Relaxed point defects in Zn3BeS4 (R3m)

Each is one defect in a periodic cell, named by the atoms that it adds and removes. Nearby atoms may have rearranged, and its site needn't be the most stable one. Unless it was free, the lattice is the bulk crystal's, which may come from another functional.

One interstitial Al atom (AlBe7S28Zn21, charge +3), loosely relaxed in r2SCAN:
57
Lattice="-9.3054 3.2235 0 -1.8611 9.6705 0 0 -4.298 -12.1981" pbc="T T T"
S -1.86 -3.228 -11.418
S -7.441 0.007 -11.375
S -3.715 -0.001 -11.404
S -9.301 3.228 -11.412
S -5.577 3.23 -11.397
S -1.861 3.224 -11.386
S -7.442 6.456 -11.377
Be -7.035 -0.186 -9.416
Be -3.778 0.076 -9.378
Be -9.201 3.237 -9.386
Be -5.581 3.228 -9.353
Be -1.9 3.678 -9.426
Be -7.81 6.2 -9.416
Be -3.763 6.358 -9.388
S -5.535 1.088 -8.665
S -7.457 4.265 -8.667
S -3.749 4.34 -8.664
S -9.306 7.528 -8.65
S -1.838 0.969 -8.607
S -9.404 1.113 -8.613
S -5.504 7.59 -8.613
Al -1.86 -1.075 -7.769
Zn -5.576 1.081 -6.326
Zn -7.447 4.284 -6.326
Zn -3.727 4.307 -6.325
Zn -9.309 7.522 -6.285
Zn -1.862 1.263 -6.164
Zn -5.756 7.43 -6.164
Zn -11.012 10.647 -6.166
S -1.866 -1.073 -5.548
S -7.404 2.169 -5.466
S -3.766 2.179 -5.464
S -5.586 5.321 -5.465
S -1.87 5.317 -5.459
S -9.247 5.39 -5.467
S -7.492 8.639 -5.458
Zn -7.427 2.14 -3.136
Zn -3.719 2.179 -3.133
Zn -1.852 5.348 -3.13
Zn -9.3 5.391 -3.135
Zn -5.606 5.357 -3.132
Zn -7.473 8.585 -3.125
Zn -3.727 8.593 -2.843
S -9.276 3.24 -2.338
S -5.585 3.222 -2.32
S -1.852 3.211 -2.323
S -7.441 6.447 -2.319
S -3.721 6.412 -2.331
S -9.322 9.672 -2.33
S -5.612 9.693 -2.339
Zn -9.295 3.223 -0.037
Zn -5.583 3.238 -0.038
Zn -1.858 3.219 -0.03
Zn -3.734 6.442 -0.019
Zn -7.43 6.457 -0.022
Zn -9.296 9.676 -0.043
Zn -5.596 9.666 -0.024

One interstitial Al atom (AlBe7S28Zn21, charge +1), loosely relaxed in r2SCAN:
57
Lattice="-9.3054 3.2235 0 -1.8611 9.6705 0 0 -4.298 -12.1981" pbc="T T T"
Zn -1.879 -1.031 -12.181
Zn -7.42 2.212 -12.192
Zn -5.522 -1.049 -12.136
S -1.869 -3.208 -11.387
S -7.417 0.056 -11.357
S -9.303 3.259 -11.402
S -5.549 3.255 -11.384
S -1.809 3.304 -11.44
S -3.684 0.107 -11.318
S -7.426 6.45 -11.348
Be -6.857 -0.189 -9.437
Be -1.706 3.432 -9.366
Be -3.54 0.589 -9.274
Be -5.592 3.236 -9.316
Be -9.353 3.349 -9.333
Be -3.787 6.15 -9.326
Be -7.524 6.251 -9.283
S -1.651 1.468 -8.691
S -7.512 4.169 -8.656
S -3.605 4.185 -8.671
S -9.162 7.607 -8.658
S -0.493 -1.926 -8.599
S -5.505 1.191 -8.645
S -5.649 6.627 -8.386
Al -2.664 -1.142 -8.219
Zn -1.839 1.206 -6.352
Zn -0.044 -2.147 -6.3
Zn -5.561 1.065 -6.312
Zn -7.461 4.234 -6.322
Zn -3.715 4.26 -6.34
Zn -9.299 7.54 -6.317
Zn -5.69 7.265 -6.04
S -1.956 -1.037 -5.565
S -7.463 2.093 -5.484
S -3.72 2.134 -5.455
S -9.264 5.394 -5.469
S -1.875 5.372 -5.52
S -7.436 8.585 -5.468
S -5.584 5.157 -5.313
Zn -1.857 5.372 -3.191
Zn -3.734 8.63 -3.153
Zn -7.432 2.147 -3.15
Zn -3.708 2.158 -3.132
Zn -9.312 5.409 -3.145
Zn -7.453 8.588 -3.137
Zn -5.576 5.318 -3.017
S -9.297 3.249 -2.363
S -3.7 6.476 -2.365
S -1.864 3.245 -2.303
S -7.439 6.447 -2.3
S -9.31 9.667 -2.346
S -5.588 9.674 -2.328
S -5.572 3.174 -2.237
Zn -9.3 3.282 -0.05
Zn -3.68 6.51 -0.055
Zn -9.281 9.699 -0.049
Zn -5.584 9.687 -0.021

One interstitial Al atom (AlBe7S28Zn21, charge -1), loosely relaxed in r2SCAN:
57
Lattice="-9.3054 3.2235 0 -1.8611 9.6705 0 0 -4.298 -12.1981" pbc="T T T"
Zn -9.27 -0.953 -12.186
Zn -5.514 -1.026 -12.168
Zn -5.569 5.439 -12.073
S -7.364 0.071 -11.405
S -3.622 0.092 -11.436
S -9.264 3.323 -11.435
S -1.876 3.355 -11.353
S -1.824 -3.101 -11.33
S -5.559 3.264 -11.335
S -7.464 6.501 -11.337
Be -2.929 0.025 -9.479
Be -7.22 0.093 -9.305
Be -9.198 3.329 -9.318
Al -1.798 -1.994 -9.223
Be -5.621 3.058 -9.234
Be -1.855 3.41 -9.242
Be -7.682 6.333 -9.234
S -5.441 1.018 -8.653
S -8.817 1.331 -8.699
S -7.452 4.291 -8.671
S -9.376 7.647 -8.653
S -1.636 1.387 -8.632
S -3.878 4.063 -8.514
S -6.025 7.176 -8.445
Be -4.558 5.892 -7.867
Zn -2.746 7 -6.932
Zn -5.714 1.123 -6.36
Zn -1.831 1.101 -6.325
Zn -7.461 4.21 -6.328
Zn -9.307 7.561 -6.335
Zn -3.665 4.112 -6.151
Zn -5.681 7.625 -6.172
S -1.86 -1.038 -5.49
S -7.559 2.118 -5.492
S -5.564 5.345 -5.495
S -9.269 5.415 -5.5
S -1.874 5.384 -5.499
S -3.756 2.003 -5.407
S -7.522 8.661 -5.382
Zn -7.405 2.227 -3.246
Zn -9.257 5.41 -3.198
Zn -1.831 5.47 -3.194
Zn -3.684 8.68 -3.181
Zn -3.7 2.152 -3.112
Zn -5.526 5.399 -3.149
Zn -7.427 8.669 -3.079
S -1.815 3.288 -2.408
S -9.268 3.29 -2.307
S -5.544 3.26 -2.296
S -7.398 6.485 -2.335
S -3.688 6.527 -2.334
S -9.3 9.76 -2.308
S -5.536 9.701 -2.215
Zn -1.797 3.297 -0.113
Zn -7.404 6.519 -0.018
Zn -3.705 6.54 -0.014
Zn -9.331 9.78 -0.011

One interstitial Al atom (AlBe7S28Zn21, charge -3), loosely relaxed in r2SCAN:
57
Lattice="-9.3054 3.2235 0 -1.8611 9.6705 0 0 -4.298 -12.1981" pbc="T T T"
Zn -1.864 -1.109 -12.194
Zn -7.373 2.087 -12.132
Zn -9.358 5.282 -12.096
S -5.671 3.514 -11.532
S -1.477 -3.25 -11.437
S -7.149 -0.028 -11.399
S -3.68 0.118 -11.446
S -9.284 3.145 -11.36
S -1.958 3.219 -11.394
S -8.212 6.675 -10.726
Al -6.142 6.452 -9.904
Be -5.704 4.263 -9.585
Be -3.585 0.144 -9.361
Be -3.346 6.483 -9.353
Be -7.29 -0.071 -9.297
Be -9.344 3.095 -9.269
Be -2.002 3.289 -9.264
S -2.972 -1.773 -8.76
S -1.831 1.21 -8.684
S -3.757 4.404 -8.674
Be -8.235 6.239 -8.705
S -5.475 0.78 -8.641
S -9.078 1.031 -8.636
S -7.704 4.124 -8.549
S -9.762 7.644 -8.369
Zn -6.598 7.028 -7.287
Zn -5.525 0.942 -6.389
Zn -1.843 1.014 -6.359
Zn -3.791 4.342 -6.357
Zn -9.319 1.088 -6.31
Zn -7.451 4.17 -6.253
Zn -9.43 7.571 -6.095
S -1.896 -1.113 -5.586
S -3.712 2.166 -5.579
S -5.645 5.418 -5.569
S -7.415 8.489 -5.488
S -7.374 2.022 -5.436
S -9.311 5.333 -5.432
S -1.982 5.413 -5.322
Zn -3.7 2.137 -3.284
Zn -3.613 8.567 -3.331
Zn -5.568 5.358 -3.245
Zn -7.338 8.527 -3.183
Zn -7.333 2.078 -3.13
Zn -9.264 5.32 -3.129
Zn -1.842 5.382 -3.021
S -5.456 9.653 -2.504
S -9.209 3.154 -2.345
S -5.505 3.211 -2.342
S -1.831 3.185 -2.33
S -7.409 6.4 -2.298
S -3.733 6.467 -2.324
S -9.201 9.603 -2.228
Zn -5.461 10.097 -0.166
Zn -4.838 2.535 -0.095
Zn -8.952 3.193 -0.013
Zn -3.884 6.581 -0.005

One interstitial Al atom (AlBe7S28Zn21, charge -2, atomic moments summing to 0.5 μB), loosely relaxed in r2SCAN:
57
Lattice="-9.3054 3.2235 0 -1.8611 9.6705 0 0 -4.298 -12.1981" pbc="T T T"
Zn -7.425 2.215 -12.181
Zn -3.704 2.247 -12.194
Zn -5.501 -1.044 -12.106
Zn -5.574 5.426 -12.12
S -1.79 -3.111 -11.519
S -7.368 0.06 -11.381
S -3.616 0.092 -11.421
S -9.261 3.334 -11.406
S -1.858 3.336 -11.356
S -5.573 3.264 -11.335
S -7.44 6.486 -11.298
Be -2.827 -0.131 -9.515
Al -1.624 -2.088 -9.38
Be -7.234 0.094 -9.269
Be -9.189 3.34 -9.281
Be -5.629 3.058 -9.223
Be -1.892 3.368 -9.239
Be -7.655 6.381 -9.174
S -5.476 1.032 -8.639
S -1.655 1.329 -8.63
S -8.762 1.371 -8.631
S -3.873 4.017 -8.568
S -7.439 4.333 -8.635
S -9.411 7.636 -8.641
S -6.015 7.272 -8.444
Be -4.418 5.96 -8.154
Zn -2.824 6.968 -6.928
Zn -5.676 1.13 -6.341
Zn -1.902 1.124 -6.318
Zn -7.487 4.204 -6.286
Zn -9.309 7.571 -6.318
Zn -3.787 4.35 -6.214
Zn -5.652 7.469 -6.182
S -1.895 -1.019 -5.488
S -7.552 2.097 -5.482
S -9.311 5.409 -5.494
S -1.856 5.402 -5.469
S -3.769 2.148 -5.436
S -7.486 8.649 -5.403
S -5.691 5.316 -5.283
Zn -7.375 2.215 -3.249
Zn -9.274 5.413 -3.199
Zn -1.834 5.48 -3.196
Zn -3.689 8.667 -3.195
Zn -3.706 2.163 -3.146
Zn -7.443 8.669 -3.118
Zn -5.579 5.38 -3.012
S -1.828 3.304 -2.421
S -9.251 3.274 -2.347
S -7.45 6.508 -2.283
S -3.694 6.524 -2.305
S -5.55 9.7 -2.258
S -9.301 9.752 -2.291
S -5.538 3.227 -2.223
Zn -1.795 3.334 -0.14
Zn -9.228 3.306 -0.04
Zn -9.296 9.782 0

One interstitial Al atom (AlBe7S28Zn21, atomic moments summing to 0.5 μB), loosely relaxed in r2SCAN:
57
Lattice="-9.3054 3.2235 0 -1.8611 9.6705 0 0 -4.298 -12.1981" pbc="T T T"
Zn -5.55 -1.053 -12.182
Zn -9.247 -1.045 -12.183
Zn -7.447 2.203 -12.163
S -1.848 -3.234 -11.438
S -3.71 0.094 -11.377
S -9.343 3.231 -11.39
S -5.577 3.258 -11.366
S -1.836 3.264 -11.403
S -7.489 6.431 -11.436
S -7.403 0.05 -11.312
Be -6.855 -0.241 -9.398
Be -7.569 6.14 -9.383
Be -3.833 6.074 -9.4
Be -3.568 0.496 -9.325
Be -9.458 3.23 -9.295
Be -5.63 3.204 -9.295
Be -1.731 3.337 -9.32
S -1.719 1.365 -8.658
S -7.607 4.069 -8.671
S -3.596 4.124 -8.668
S -9.165 7.542 -8.66
S -0.608 -1.977 -8.551
S -5.506 1.149 -8.636
S -5.711 6.375 -8.621
Al -2.912 -1.334 -8.287
Zn -7.409 4.326 -6.35
Zn -0.041 -2.073 -6.276
Zn -5.527 1.09 -6.291
Zn -1.815 1.159 -6.307
Zn -3.712 4.329 -6.344
Zn -9.258 7.565 -6.317
Zn -5.478 7.602 -6.035
S -7.413 2.167 -5.508
S -3.694 2.188 -5.461
S -9.239 5.431 -5.466
S -1.842 5.414 -5.525
S -5.553 5.373 -5.412
S -7.428 8.633 -5.428
S -1.743 -0.913 -5.255
Zn -7.404 2.177 -3.19
Zn -1.859 5.395 -3.202
Zn -3.701 2.174 -3.148
Zn -9.27 5.433 -3.146
Zn -5.566 5.385 -3.116
Zn -7.433 8.623 -3.125
Zn -3.631 8.689 -2.989
S -9.312 9.696 -2.361
S -5.558 3.239 -2.288
S -9.191 3.306 -2.267
S -1.845 3.255 -2.328
S -7.412 6.484 -2.275
S -3.693 6.493 -2.336
S -5.569 9.704 -2.307
Zn -9.342 9.661 -0.07
Zn -1.895 3.248 -0.008
Zn -3.72 6.504 -0.046
Zn -5.601 9.692 -0.014

One interstitial Al atom (AlBe7S28Zn21, charge +2, atomic moments summing to 0.5 μB), loosely relaxed in r2SCAN:
57
Lattice="-9.3054 3.2235 0 -1.8611 9.6705 0 0 -4.298 -12.1981" pbc="T T T"
Zn -1.834 -1.061 -12.194
Zn -7.403 2.189 -12.195
Zn -5.555 -1.067 -12.148
S -1.863 -3.229 -11.4
S -7.436 0.032 -11.357
S -5.54 3.236 -11.386
S -9.281 3.254 -11.405
S -1.82 3.259 -11.412
S -7.425 6.44 -11.358
S -3.675 0.045 -11.326
Be -6.879 -0.243 -9.447
Be -3.609 0.574 -9.353
Be -9.264 3.327 -9.358
Be -1.774 3.42 -9.356
Be -5.583 3.238 -9.324
Be -3.81 6.196 -9.347
Be -7.521 6.285 -9.301
S -1.708 1.343 -8.651
S -7.463 4.221 -8.653
S -3.658 4.215 -8.671
S -9.203 7.555 -8.656
S -0.396 -1.939 -8.612
S -5.51 1.142 -8.647
S -5.623 6.928 -8.474
Al -2.375 -1.028 -8.009
Zn -9.302 1.055 -6.279
Zn -5.578 1.069 -6.303
Zn -7.458 4.24 -6.323
Zn -3.724 4.278 -6.344
Zn -9.307 7.549 -6.313
Zn -1.837 1.285 -6.245
Zn -5.783 7.261 -6.102
S -1.983 -1.031 -5.668
S -7.461 2.111 -5.478
S -9.243 5.408 -5.459
S -1.884 5.365 -5.511
S -7.463 8.606 -5.459
S -3.752 2.157 -5.448
S -5.588 5.184 -5.354
Zn -1.86 5.366 -3.182
Zn -7.433 2.139 -3.146
Zn -3.716 2.171 -3.124
Zn -5.601 5.315 -3.05
Zn -9.311 5.403 -3.131
Zn -7.466 8.579 -3.128
Zn -3.746 8.612 -3.062
S -9.302 3.238 -2.369
S -3.719 6.449 -2.366
S -1.861 3.239 -2.307
S -7.442 6.442 -2.296
S -9.319 9.664 -2.347
S -5.601 9.679 -2.345
S -5.582 3.182 -2.246
Zn -3.681 6.474 -0.051
Zn -9.279 9.693 -0.054
Zn -9.303 3.238 -0.049
Zn -5.586 9.671 -0.031

One interstitial Fe atom (Be7FeS28Zn21, charge +2, atomic moments summing to 3.7 μB), loosely relaxed in r2SCAN:
57
Lattice="-9.3054 3.2235 0 -1.8611 9.6705 0 0 -4.298 -12.1981" pbc="T T T"
S -1.842 -3.236 -11.4
S -7.412 0.001 -11.379
S -3.686 -0.002 -11.381
S -9.272 3.231 -11.4
S -5.548 3.216 -11.38
S -1.837 3.222 -11.397
S -7.416 6.434 -11.386
Be -7.015 -0.218 -9.412
Be -3.666 0.229 -9.354
Be -9.216 3.272 -9.353
Be -1.851 3.408 -9.356
Be -5.558 3.228 -9.32
Be -7.536 6.327 -9.338
Be -3.765 6.325 -9.341
S -5.505 1.07 -8.659
S -9.423 1.153 -8.658
S -1.803 1.175 -8.661
S -7.422 4.267 -8.664
S -3.697 4.285 -8.659
S -9.251 7.508 -8.662
S -5.597 7.355 -8.629
Fe -2.011 -1.025 -7.868
Zn -9.233 1.029 -6.274
Zn -5.575 1.064 -6.315
Zn -7.445 4.264 -6.333
Zn -3.717 4.294 -6.325
Zn -9.298 7.531 -6.316
Zn -1.847 1.222 -6.215
Zn -5.709 7.384 -6.215
S -1.893 -1.064 -5.521
S -7.425 2.139 -5.478
S -3.747 2.162 -5.457
S -9.25 5.391 -5.468
S -1.858 5.351 -5.485
S -7.454 8.603 -5.464
S -5.582 5.286 -5.441
Zn -1.841 5.357 -3.153
Zn -7.426 2.134 -3.149
Zn -3.706 2.163 -3.127
Zn -5.579 5.343 -3.121
Zn -9.287 5.379 -3.135
Zn -7.447 8.57 -3.132
Zn -3.719 8.597 -3.017
S -9.279 3.227 -2.332
S -5.574 3.205 -2.308
S -1.839 3.217 -2.317
S -7.423 6.431 -2.311
S -3.704 6.43 -2.341
S -9.296 9.662 -2.333
S -5.588 9.675 -2.333
Zn -9.283 3.215 -0.018
Zn -5.555 3.213 -0.016
Zn -1.825 3.216 -0.012
Zn -3.704 6.444 -0.03
Zn -7.404 6.457 -0.009
Zn -9.279 9.674 -0.036
Zn -5.565 9.651 -0.021

One interstitial Fe atom (Be7FeS28Zn21, charge +4, atomic moments summing to 3.7 μB), relaxed in r2SCAN:
57
Lattice="-9.3054 3.2235 0 -1.8611 9.6705 0 0 -4.298 -12.1981" pbc="T T T"
S -1.823 -3.226 -11.401
S -7.422 -0.003 -11.388
S -3.694 -0.006 -11.383
S -9.273 3.215 -11.409
S -5.553 3.222 -11.376
S -1.828 3.213 -11.406
S -7.403 6.44 -11.404
Be -4.012 -0.233 -9.395
Be -7.454 0.348 -9.389
Be -5.17 3.028 -9.399
Be -9.298 3.133 -9.366
Be -1.893 3.294 -9.366
Be -7.319 6.465 -9.364
Be -3.691 6.446 -9.344
S -9.302 1.101 -8.664
S -5.552 1.061 -8.654
S -3.65 4.299 -8.665
S -5.563 7.479 -8.659
S -1.777 1.119 -8.628
S -7.49 4.328 -8.622
S -9.264 7.47 -8.624
Fe -9.281 5.385 -7.779
Zn -9.289 1.08 -6.334
Zn -5.568 1.068 -6.3
Zn -3.684 4.283 -6.332
Zn -5.553 7.503 -6.322
Zn -1.98 1.002 -6.19
Zn -7.289 4.209 -6.19
Zn -9.291 7.689 -6.181
S -1.84 -1.112 -5.466
S -7.433 2.098 -5.458
S -3.748 2.167 -5.458
S -9.283 5.373 -5.509
S -5.518 5.372 -5.474
S -1.884 5.399 -5.466
S -7.374 8.603 -5.46
Zn -5.523 5.353 -3.163
Zn -1.839 5.394 -3.153
Zn -7.401 2.133 -3.141
Zn -3.705 2.143 -3.141
Zn -7.404 8.609 -3.142
Zn -3.703 8.578 -3.149
Zn -9.273 5.376 -2.96
S -9.281 3.199 -2.334
S -5.567 3.218 -2.319
S -1.855 3.237 -2.331
S -7.388 6.446 -2.333
S -3.703 6.441 -2.309
S -9.282 9.654 -2.317
S -5.55 9.667 -2.318
Zn -9.287 3.213 -0.021
Zn -5.559 3.222 -0.024
Zn -1.837 3.211 -0.016
Zn -7.406 6.442 -0.024
Zn -3.702 6.445 -0.021
Zn -9.268 9.662 -0.018
Zn -5.533 9.669 -0.017

One interstitial Fe atom (Be7FeS28Zn21, atomic moments summing to 2 μB), relaxed in r2SCAN:
57
Lattice="-9.3054 3.2235 0 -1.8611 9.6705 0 0 -4.298 -12.1981" pbc="T T T"
S -1.866 -3.225 -11.369
S -7.435 0.001 -11.37
S -3.724 0.007 -11.368
S -9.29 3.23 -11.366
S -5.582 3.225 -11.364
S -1.866 3.236 -11.371
S -7.447 6.44 -11.374
Fe -1.875 -1.069 -9.904
Be -7.436 -0.01 -9.285
Be -3.751 0.026 -9.264
Be -9.271 3.236 -9.261
Be -5.585 3.22 -9.27
Be -1.864 3.241 -9.286
Be -7.454 6.443 -9.286
Be -3.737 6.411 -9.263
S -7.426 4.307 -8.651
S -9.302 7.523 -8.653
S -9.29 1.077 -8.635
S -5.597 1.079 -8.648
S -1.859 1.102 -8.636
S -3.722 4.291 -8.646
S -5.609 7.504 -8.637
Zn -9.311 1.087 -6.317
Zn -5.59 1.072 -6.322
Zn -1.863 1.069 -6.318
Zn -7.438 4.296 -6.327
Zn -3.727 4.298 -6.319
Zn -9.304 7.526 -6.329
Zn -5.591 7.519 -6.313
S -1.868 -1.072 -5.47
S -3.729 2.147 -5.488
S -7.442 2.155 -5.469
S -9.297 5.372 -5.498
S -5.58 5.369 -5.466
S -1.861 5.378 -5.491
S -7.446 8.598 -5.472
Zn -3.751 2.131 -3.182
Zn -7.445 2.154 -3.153
Zn -9.279 5.364 -3.191
Zn -5.58 5.371 -3.152
Zn -1.865 5.396 -3.184
Zn -7.458 8.593 -3.158
Zn -3.726 8.599 -3.154
S -1.86 3.219 -2.396
S -9.306 3.233 -2.319
S -5.582 3.224 -2.316
S -7.442 6.445 -2.32
S -3.717 6.451 -2.318
S -9.313 9.672 -2.318
S -5.589 9.668 -2.323
Zn -1.853 3.23 -0.152
Zn -9.304 3.239 -0.003
Zn -5.575 3.215 -0.001
Zn -7.437 6.443 -0.004
Zn -3.721 6.455 -0.002
Zn -9.319 9.674 -0.003
Zn -5.59 9.668 -0.005

One interstitial Fe atom (Be7FeS28Zn21, charge -2, atomic moments summing to 2 μB), loosely relaxed in r2SCAN:
57
Lattice="-9.3054 3.2235 0 -1.8611 9.6705 0 0 -4.298 -12.1981" pbc="T T T"
Zn -3.759 2.131 -12.185
Zn -1.866 -1.098 -12.133
Zn -5.621 5.392 -12.08
Zn -1.897 5.4 -12.057
S -7.381 -0.035 -11.415
S -3.747 -0.005 -11.391
S -9.279 3.248 -11.445
S -7.542 6.44 -11.416
S -5.604 3.21 -11.343
S -1.904 3.201 -11.345
S -1.907 -3.211 -11.231
Be -8.875 3.077 -9.404
Be -7.281 -0.076 -9.32
Be -3.865 0.001 -9.277
Be -7.62 6.476 -9.327
Be -5.572 3.209 -9.241
Be -1.956 3.183 -9.239
Be -4.019 6.604 -9.059
S -8.819 1.171 -8.837
S -5.96 7.602 -8.79
S -7.369 4.374 -8.678
S -5.587 1.074 -8.622
S -2.132 1.056 -8.556
S -3.765 4.242 -8.639
S -9.41 7.467 -8.639
Fe -1.381 -1.068 -8.297
Zn -4.646 7.2 -6.749
Zn -0.218 -2.089 -6.379
Zn -5.636 1.008 -6.264
Zn -7.445 4.307 -6.338
Zn -3.722 4.262 -6.317
Zn -9.246 7.577 -6.283
Zn -1.9 1.027 -6.229
S -7.519 2.151 -5.503
S -9.311 5.383 -5.475
S -5.573 5.405 -5.521
S -1.864 5.389 -5.493
S -7.341 8.543 -5.51
S -3.777 2.149 -5.422
S -1.913 -0.948 -5.106
Zn -7.476 8.624 -3.252
Zn -7.51 2.181 -3.203
Zn -9.322 5.371 -3.156
Zn -5.596 5.42 -3.227
Zn -1.9 5.369 -3.196
Zn -3.74 2.137 -3.13
Zn -3.775 8.684 -2.879
S -5.618 3.255 -2.377
S -9.352 9.691 -2.37
S -1.878 3.225 -2.286
S -3.741 6.447 -2.283
S -7.451 6.471 -2.344
S -9.29 3.27 -2.178
S -5.691 9.707 -2.18
Zn -5.56 3.192 -0.08
Zn -9.366 9.676 -0.077
Zn -7.441 6.424 -0.03

One interstitial Fe atom (Be7FeS28Zn21, charge -4, atomic moments summing to 2.1 μB), loosely relaxed in r2SCAN:
57
Lattice="-9.3054 3.2235 0 -1.8611 9.6705 0 0 -4.298 -12.1981" pbc="T T T"
Zn -3.693 2.136 -12.185
Zn -5.596 5.4 -12.108
S -7.299 -0.056 -11.507
S -9.215 3.185 -11.462
S -1.804 -3.335 -11.379
S -3.784 0.009 -11.44
S -5.566 3.223 -11.383
S -1.839 3.23 -11.405
S -7.483 6.456 -11.393
Zn -1.898 -1.119 -10.749
Be -7.187 -0.155 -9.401
Be -9.309 2.77 -9.382
Be -3.951 0.161 -9.341
Be -5.618 3.322 -9.272
Be -1.997 3.287 -9.284
Be -7.546 6.49 -9.276
Be -3.352 6.56 -9.224
S -8.848 0.792 -8.831
S -5.657 1.229 -8.677
S -2.287 1.312 -8.673
S -7.414 4.374 -8.7
S -3.753 4.375 -8.656
S -9.392 7.448 -8.688
S -6.167 7.888 -8.583
Fe -1.898 -1.001 -8.34
Zn -4.761 7.174 -6.747
Zn -0.334 -1.83 -6.568
Zn -1.657 0.732 -6.447
Zn -7.453 4.328 -6.395
Zn -5.629 1.032 -6.328
Zn -3.652 4.19 -6.327
Zn -9.314 7.618 -6.333
S -7.543 2.159 -5.575
S -5.542 5.339 -5.559
S -9.326 5.393 -5.558
S -1.893 5.497 -5.563
S -3.684 2.046 -5.537
S -7.426 8.577 -5.488
S -2.047 -1.045 -5.003
Zn -7.506 2.15 -3.284
Zn -3.635 2.17 -3.255
Zn -1.875 5.319 -3.271
Zn -5.563 5.425 -3.256
Zn -9.395 5.426 -3.241
Zn -7.473 8.632 -3.234
Zn -3.795 8.654 -2.803
S -5.591 3.222 -2.491
S -7.439 6.444 -2.398
S -9.353 9.694 -2.357
S -9.265 3.283 -2.305
S -1.872 3.251 -2.32
S -3.713 6.417 -2.273
S -5.7 9.752 -2.195
Zn -5.499 3.155 -0.201
Zn -7.394 6.419 -0.076
Zn -9.233 3.241 -0.013
Zn -9.309 9.617 -0.035

One interstitial Fe atom (Be7FeS28Zn21, charge -3, atomic moments summing to 2.7 μB), loosely relaxed in r2SCAN:
57
Lattice="-9.3054 3.2235 0 -1.8611 9.6705 0 0 -4.298 -12.1981" pbc="T T T"
Zn -5.587 5.38 -12.154
S -9.22 3.182 -11.551
S -7.305 -0.055 -11.466
S -3.754 0.027 -11.469
S -1.773 -3.374 -11.421
S -5.553 3.211 -11.407
S -1.83 3.177 -11.386
S -7.483 6.435 -11.427
Zn -1.875 -1.154 -10.845
Be -9.291 2.877 -9.499
Be -7.165 -0.083 -9.374
Be -3.912 0.054 -9.377
Be -5.6 3.29 -9.308
Be -1.938 3.265 -9.266
Be -7.602 6.43 -9.315
Be -3.306 6.498 -9.291
S -8.828 0.914 -8.817
S -5.556 1.214 -8.674
S -7.46 4.308 -8.721
S -3.712 4.338 -8.682
S -9.384 7.478 -8.701
S -6.172 7.795 -8.679
S -2.031 1.23 -8.513
Fe -1.958 -1.141 -8.419
Zn -5.031 7.311 -6.642
Zn -2.455 7.376 -6.634
Zn -7.49 4.246 -6.395
Zn -3.731 4.283 -6.367
Zn -9.239 7.593 -6.362
Zn -5.69 1.042 -6.327
Zn -1.92 1.181 -6.21
S -7.615 2.089 -5.627
S -5.618 5.366 -5.558
S -1.874 5.388 -5.554
S -3.841 2.182 -5.466
S -9.285 5.435 -5.507
S -7.341 8.571 -5.548
S -1.905 -0.85 -5.178
Zn -7.468 2.169 -3.349
Zn -5.583 5.412 -3.257
Zn -7.451 8.647 -3.274
Zn -3.648 2.196 -3.178
Zn -1.871 5.313 -3.242
Zn -9.363 5.446 -3.185
Zn -3.732 8.721 -2.951
S -5.592 3.235 -2.455
S -7.419 6.487 -2.404
S -3.714 6.477 -2.377
S -9.334 9.705 -2.418
S -9.217 3.281 -2.316
S -1.861 3.254 -2.291
S -5.662 9.732 -2.255
Zn -5.503 3.165 -0.161
Zn -7.373 6.398 -0.092
Zn -3.691 6.448 -0.076
Zn -9.302 9.628 -0.109
Zn -9.192 3.183 -0.025

One interstitial Fe atom (Be7FeS28Zn21, charge -1, atomic moments summing to 1.3 μB), loosely relaxed in r2SCAN:
57
Lattice="-9.3054 3.2235 0 -1.8611 9.6705 0 0 -4.298 -12.1981" pbc="T T T"
Zn -0.009 -4.265 -12.161
Zn -1.855 -1.073 -12.161
Zn -7.448 2.15 -12.177
Zn -3.722 2.148 -12.18
Zn -5.591 5.382 -12.149
S -7.404 -0.011 -11.391
S -3.727 0.001 -11.375
S -9.297 3.245 -11.363
S -5.581 3.223 -11.35
S -1.868 3.243 -11.368
S -7.46 6.448 -11.36
S -1.876 -3.219 -11.327
Be -7.35 -0.046 -9.288
Be -3.707 0 -9.267
Be -5.576 3.218 -9.252
Be -1.885 3.231 -9.269
Be -7.455 6.453 -9.26
Be -9.226 3.19 -9.238
Be -3.662 6.454 -9.191
S -9.124 1.032 -8.816
S -1.95 1.116 -8.69
S -7.409 4.325 -8.65
S -5.569 1.084 -8.642
S -3.709 4.29 -8.643
S -9.296 7.498 -8.643
S -5.685 7.607 -8.649
Fe -1.641 -1.185 -8.2
Zn -0.12 -2.099 -6.428
Zn -1.846 1.042 -6.366
Zn -5.601 1.077 -6.321
Zn -7.461 4.282 -6.33
Zn -3.725 4.305 -6.329
Zn -9.317 7.533 -6.319
Zn -5.564 7.503 -6.332
S -7.493 2.134 -5.499
S -3.723 2.149 -5.487
S -9.316 5.373 -5.479
S -5.595 5.36 -5.471
S -1.874 5.41 -5.5
S -7.446 8.592 -5.468
S -1.927 -1.041 -5.364
Zn -3.715 2.148 -3.179
Zn -7.471 2.152 -3.191
Zn -9.323 5.374 -3.161
Zn -5.59 5.373 -3.161
Zn -1.866 5.377 -3.187
Zn -7.467 8.594 -3.158
Zn -3.765 8.615 -3.063
S -9.312 3.233 -2.29
S -5.594 3.212 -2.341
S -1.866 3.233 -2.304
S -7.453 6.444 -2.309
S -3.725 6.441 -2.301
S -9.323 9.681 -2.317
S -5.629 9.691 -2.269
Zn -5.559 3.209 -0.022
Zn -9.323 9.672 -0.001
